Relaxed structures: Cu2CdSnS4

In Cu2CdSnS4, one Cd atom in 4 was replaced by Zn, Hg or Bi. All runs used one cell of 32 atoms, in which the atoms and the lattice relaxed.

Cu2CdSnS4 (Pmn21), relaxed in PBE0:
{"group": "Pmn2_1", "cell": {"a": 7.904, "b": 6.748, "c": 6.449}, "sites": [["Cd", "2a", 0, 0.6654, 0.498], ["Cu", "4b", 0.2499, 0.1708, 0.4983], ["S", "2a", 0, 0.3078, 0.3715], ["S", "2a", 0, 0.6693, 0.8934], ["S", "4b", 0.2418, 0.1514, 0.86], ["Sn", "2a", 0, 0.3253, 0.997]]}

Zn substituting for Cd in Cu2CdSnS4 (Pmn21), 1 in 4, relaxed in r2SCAN:
32
Lattice="0 -6.6953 6.3994 0 6.6959 6.4 -7.7896 0.0003 6.3997" pbc="T T T"
Cd 0 -2.206 3.227
Cu -1.922 1.142 3.213
S 0 2.188 3.936
S -2.021 -0.965 4.155
Cu -5.855 -1.134 6.348
Cu -1.913 -1.133 6.445
Cd -3.896 2.238 6.398
Sn 0 2.22 6.391
Sn 0 -4.494 6.46
S 0 4.544 7.091
S 0 -2.173 7.238
S -3.903 -2.031 7.172
S -1.9 -5.729 7.318
S -5.89 0.967 7.318
S -1.882 1.001 7.319
Zn 0 -2.258 9.61
Sn -3.88 -2.191 9.607
Cu -5.868 1.142 9.613
Cu -1.913 1.086 9.621
Sn -3.91 4.505 9.607
S -3.914 -4.544 10.254
S -3.875 2.152 10.255
S 0 2.074 10.425
S -1.875 -1.073 10.453
S -5.915 5.622 10.454
S -5.769 -0.965 10.555
Cu -1.935 -1.134 12.748
Cu -5.877 -1.132 12.845
Cd -3.894 2.238 12.797
S -3.886 -2.031 13.572
S -5.908 1.001 13.719
Cu -5.876 1.086 16.021

Zn substituting for Cd in Cu2CdSnS4 (Pmn21), 1 in 4, relaxed in PBEsol:
32
Lattice="0 -6.6447 6.3477 0 6.6479 6.3511 -7.723 0.0016 6.3494" pbc="T T T"
Cd 0 -2.201 3.199
Cu -1.905 1.131 3.189
S 0 2.166 3.879
S -1.982 -0.943 4.133
Cu -5.804 -1.122 6.3
Cd -3.863 2.23 6.347
Sn 0 2.211 6.342
Sn 0 -4.452 6.408
Cu -1.897 -1.118 6.397
S 0 4.543 7.036
S -3.869 -2.007 7.09
S 0 -2.121 7.178
S -1.899 -5.699 7.268
S -5.824 0.947 7.27
S -1.882 0.983 7.274
Sn -3.853 -2.18 9.533
Zn 0 -2.237 9.532
Cu -5.818 1.132 9.538
Cu -1.903 1.075 9.549
Sn -3.87 4.466 9.534
S -3.878 -4.542 10.176
S -3.845 2.104 10.177
S 0 2.047 10.316
S -1.85 -1.049 10.382
S -5.873 5.597 10.384
S -5.741 -0.941 10.482
Cu -1.919 -1.121 12.65
Cu -5.826 -1.116 12.746
Cd -3.86 2.231 12.696
S -3.854 -2.005 13.44
S -5.841 0.984 13.624
Cu -5.82 1.077 15.899

Zn substituting for Cd in Cu2CdSnS4 (Pmn21), 1 in 4, relaxed in PBE0:
32
Lattice="0 -6.73 6.4195 0 6.7299 6.4194 -7.8384 -0.0001 6.4195" pbc="T T T"
Cd 0 -2.223 3.246
Cu -1.942 1.165 3.223
S 0 2.203 3.988
S -2.05 -0.999 4.134
Cu -5.895 -1.154 6.373
Sn 0 2.226 6.417
Cd -3.92 2.257 6.427
Sn 0 -4.528 6.483
Cu -1.926 -1.159 6.46
S 0 4.523 7.128
S -3.928 -2.062 7.229
S -1.904 -5.732 7.316
S 0 -2.235 7.262
S -5.934 0.998 7.316
S -1.884 1.027 7.308
Zn 0 -2.284 9.647
Sn -3.896 -2.197 9.64
Cu -1.924 1.114 9.645
Cu -5.896 1.165 9.643
Sn -3.942 4.533 9.64
S -3.939 -4.517 10.304
S -3.9 2.213 10.304
S -1.901 -1.096 10.463
S 0 2.107 10.489
S -5.937 5.634 10.462
S -5.789 -1 10.553
Cu -1.943 -1.154 12.792
Cd -3.919 2.257 12.847
Cu -5.912 -1.159 12.88
S -3.911 -2.062 13.649
S -5.954 1.027 13.728
Cu -5.914 1.114 16.064

Zn substituting for Cd in Cu2CdSnS4 (Pmn21), 1 in 4, relaxed in HSE06:
32
Lattice="0 -6.7362 6.4238 0 6.7364 6.424 -7.8448 0.0001 6.4239" pbc="T T T"
Cd 0 -2.226 3.248
Cu -1.944 1.165 3.226
S 0 2.204 3.989
S -2.051 -1 4.137
Cu -5.9 -1.154 6.378
Sn 0 2.229 6.421
Cd -3.923 2.259 6.432
Sn 0 -4.531 6.487
Cu -1.928 -1.159 6.465
S 0 4.528 7.132
S -3.931 -2.063 7.233
S -1.906 -5.737 7.321
S 0 -2.235 7.266
S -5.939 0.999 7.322
S -1.886 1.028 7.314
Sn -3.9 -2.199 9.646
Sn -3.945 4.537 9.647
Zn 0 -2.286 9.653
Cu -1.926 1.114 9.652
Cu -5.901 1.165 9.65
S -3.942 -4.523 10.31
S -3.903 2.214 10.31
S -1.903 -1.097 10.47
S 0 2.108 10.495
S -5.941 5.639 10.47
S -5.794 -1 10.561
Cu -1.945 -1.154 12.802
Cu -5.916 -1.158 12.889
Cd -3.922 2.259 12.856
S -3.914 -2.063 13.657
S -5.959 1.028 13.738
Cu -5.919 1.114 16.076

Hg substituting for Cd in Cu2CdSnS4 (Pmn21), 1 in 4, relaxed in r2SCAN:
32
Lattice="0 -6.7258 6.4374 0 6.7233 6.4347 -7.853 -0.0013 6.4361" pbc="T T T"
Cd 0 -2.25 3.217
Cu -1.96 1.117 3.234
S 0 2.017 4.017
S -2.02 -1.002 4.144
Sn 0 -4.528 6.448
Cu -1.97 -1.123 6.442
Cd -3.925 2.244 6.44
Cu -5.885 -1.123 6.455
Sn 0 2.193 6.456
S 0 -2.162 7.072
S 0 4.548 7.102
S -3.924 -2.05 7.232
S -1.907 -5.726 7.371
S -5.946 0.998 7.369
S -1.91 0.993 7.371
Hg 0 -2.263 9.633
Sn -3.916 -2.196 9.672
Cu -5.893 1.116 9.67
Cu -1.969 1.125 9.672
Sn -3.937 4.528 9.671
S -3.92 -4.55 10.326
S -3.933 2.174 10.325
S 0 2.044 10.444
S -5.833 -1.003 10.58
S -2.021 -0.982 10.598
S -5.832 5.743 10.597
Cu -5.883 -1.124 12.878
Cu -1.968 -1.124 12.891
Cd -3.928 2.243 12.876
S -3.929 -2.051 13.668
S -5.943 0.992 13.807
Cu -5.884 1.124 16.108

Hg substituting for Cd in Cu2CdSnS4 (Pmn21), 1 in 4, relaxed in PBEsol:
32
Lattice="0 -6.678 6.3857 0 6.6758 6.3833 -7.7814 -0.0011 6.3845" pbc="T T T"
Cd 0 -2.241 3.187
Cu -1.946 1.104 3.209
S 0 1.994 3.958
S -1.984 -0.982 4.122
Sn 0 -4.485 6.397
Cu -5.833 -1.109 6.405
Cu -1.951 -1.11 6.394
Cd -3.89 2.236 6.386
Sn 0 2.185 6.405
S 0 -2.112 7.023
S 0 4.55 7.045
S -3.889 -2.027 7.147
S -1.906 -5.698 7.322
S -5.875 0.979 7.321
S -1.91 0.973 7.324
Hg 0 -2.26 9.559
Sn -3.88 -2.188 9.596
Cu -5.836 1.103 9.594
Cu -1.951 1.114 9.596
Sn -3.901 4.489 9.595
S -3.885 -4.553 10.245
S -3.896 2.124 10.243
S 0 2.022 10.333
S -5.798 -0.983 10.507
S -1.984 -0.962 10.523
S -5.797 5.715 10.522
Cu -5.83 -1.111 12.778
Cu -1.949 -1.11 12.79
Cd -3.891 2.235 12.77
S -3.892 -2.028 13.532
S -5.871 0.972 13.708
Cu -5.831 1.113 15.981

Hg substituting for Cd in Cu2CdSnS4 (Pmn21), 1 in 4, relaxed in PBE0:
32
Lattice="0 -6.7517 6.4543 0 6.7497 6.4522 -7.9024 -0.001 6.4533" pbc="T T T"
Cd 0 -2.264 3.238
Cu -1.976 1.146 3.24
S -2.042 -1.027 4.127
S 0 2.058 4.059
Sn 0 -4.554 6.471
Cu -5.925 -1.152 6.469
Cu -1.98 -1.149 6.458
Sn 0 2.196 6.475
Cd -3.951 2.26 6.467
S 0 -2.223 7.12
S 0 4.518 7.141
S -3.949 -2.077 7.285
S -1.91 -5.726 7.359
S -5.993 1.025 7.358
S -1.912 1.022 7.359
Hg 0 -2.27 9.675
Sn -3.946 -2.199 9.7
Cu -5.927 1.145 9.693
Cu -1.979 1.151 9.693
Sn -3.957 4.552 9.699
S -3.948 -4.52 10.37
S -3.955 2.231 10.369
S 0 2.072 10.508
S -5.861 -1.028 10.58
S -2.042 -1.017 10.591
S -5.861 5.734 10.59
Cu -1.977 -1.153 12.923
Cu -5.922 -1.15 12.912
Cd -3.952 2.259 12.92
S -3.953 -2.078 13.738
S -5.991 1.021 13.812
Cu -5.923 1.15 16.146

Hg substituting for Cd in Cu2CdSnS4 (Pmn21), 1 in 4, relaxed in HSE06:
32
Lattice="0 -6.7582 6.4587 0 6.7561 6.4565 -7.9084 -0.0011 6.4576" pbc="T T T"
Cd 0 -2.267 3.24
Cu -1.977 1.146 3.243
S -2.043 -1.027 4.13
S 0 2.059 4.061
Sn 0 -4.557 6.475
Cu -5.929 -1.151 6.474
Cu -1.982 -1.148 6.464
Sn 0 2.199 6.48
Cd -3.954 2.262 6.471
S 0 -2.224 7.125
S 0 4.524 7.145
S -3.952 -2.078 7.288
S -1.911 -5.731 7.364
S -5.997 1.026 7.363
S -1.913 1.023 7.365
Hg 0 -2.273 9.682
Sn -3.949 -2.202 9.707
Cu -5.931 1.145 9.7
Cu -1.981 1.15 9.7
Sn -3.96 4.556 9.705
S -3.951 -4.526 10.376
S -3.958 2.231 10.375
S 0 2.073 10.514
S -5.865 -1.029 10.588
S -2.043 -1.018 10.599
S -5.866 5.739 10.598
Cu -1.979 -1.152 12.932
Cu -5.927 -1.15 12.921
Cd -3.955 2.261 12.929
S -3.956 -2.08 13.746
S -5.995 1.022 13.822
Cu -5.927 1.149 16.158

Bi substituting for Cd in Cu2CdSnS4 (Pmn21), 1 in 4, relaxed in r2SCAN:
32
Lattice="0 -6.6215 6.4999 0 6.7001 6.5826 -7.9265 0.0393 6.5412" pbc="T T T"
Cu -1.933 1.27 3.229
Cd 0 -2.219 3.324
S 0 2.371 3.816
S -2.003 -0.863 4.199
Sn 0 -4.586 6.454
Cu -2.038 -1.07 6.525
Sn 0 2.126 6.513
Cd -3.913 2.195 6.58
Cu -5.963 -1.17 6.665
S 0 -2.178 6.776
S -1.941 -5.658 7.433
S -3.95 -2.044 7.389
S 0 4.503 7.36
S -5.986 1.002 7.474
S -1.966 0.951 7.608
Bi 0 -1.763 9.494
Sn -4.049 -2.096 9.837
Cu -5.994 1.309 9.771
Cu -2.04 1.123 9.894
Sn -3.878 4.565 9.879
S -3.953 -4.435 10.51
S 0 1.993 10.597
S -3.974 2.226 10.551
S -5.924 -0.824 10.74
S -2.193 -0.94 10.93
S -5.733 5.721 10.971
Cu -5.889 -1.03 13.066
Cd -4.013 2.234 13.121
Cu -1.963 -1.13 13.206
S -3.976 -2.005 13.931
S -5.961 0.991 14.149
Cu -5.887 1.163 16.435

Bi substituting for Cd in Cu2CdSnS4 (Pmn21), 1 in 4, relaxed in PBEsol:
32
Lattice="0 -6.5816 6.4354 0 6.6617 6.5194 -7.8459 0.0401 6.4774" pbc="T T T"
Cu -1.917 1.253 3.217
Cd 0 -2.208 3.313
S 0 2.326 3.815
S -1.97 -0.84 4.171
Sn 0 -4.558 6.394
Cu -2.018 -1.064 6.462
Sn 0 2.138 6.459
Cd -3.879 2.193 6.502
Cu -5.903 -1.142 6.61
S 0 -2.138 6.668
S -3.912 -2.026 7.279
S 0 4.511 7.304
S -1.942 -5.631 7.385
S -5.904 0.991 7.427
S -1.955 0.938 7.524
Bi 0 -1.749 9.382
Sn -4.006 -2.092 9.739
Cu -5.929 1.294 9.695
Cu -2.004 1.102 9.79
Sn -3.84 4.53 9.781
S -3.92 -4.445 10.397
S -3.926 2.177 10.439
S 0 1.981 10.465
S -5.876 -0.8 10.648
S -2.151 -0.918 10.837
S -5.695 5.703 10.879
Cu -5.828 -1.024 12.94
Cd -3.967 2.234 12.979
Cu -1.943 -1.102 13.087
S -3.934 -1.986 13.756
S -5.891 0.978 14.002
Cu -5.842 1.142 16.267

Bi substituting for Cd in Cu2CdSnS4 (Pmn21), 1 in 4, relaxed in HSE06:
32
Lattice="0 -6.645 6.5187 0 6.7189 6.5965 -8.0109 0.0369 6.5576" pbc="T T T"
Cu -1.953 1.283 3.238
Cd 0 -2.248 3.317
S 0 2.403 3.885
S -2.027 -0.923 4.176
Sn 0 -4.589 6.471
Cu -2.065 -1.082 6.537
Sn 0 2.135 6.55
Cd -3.973 2.213 6.613
Cu -6.025 -1.186 6.682
S 0 -2.205 6.851
S -1.939 -5.649 7.426
S -3.996 -2.058 7.445
S 0 4.491 7.37
S -6.072 1.033 7.465
S -1.987 0.988 7.586
Bi 0 -1.793 9.557
Cu -6.058 1.32 9.795
Sn -4.096 -2.12 9.867
Cu -2.063 1.144 9.903
Sn -3.914 4.562 9.906
S -3.998 -4.428 10.559
S 0 1.999 10.646
S -4.013 2.254 10.598
S -5.984 -0.887 10.733
S -2.239 -0.976 10.912
S -5.772 5.706 10.951
Cu -5.946 -1.045 13.094
Cu -1.986 -1.15 13.24
Cd -4.038 2.25 13.17
S -4.014 -2.021 14.002
S -6.024 1.025 14.144
Cu -5.948 1.18 16.461
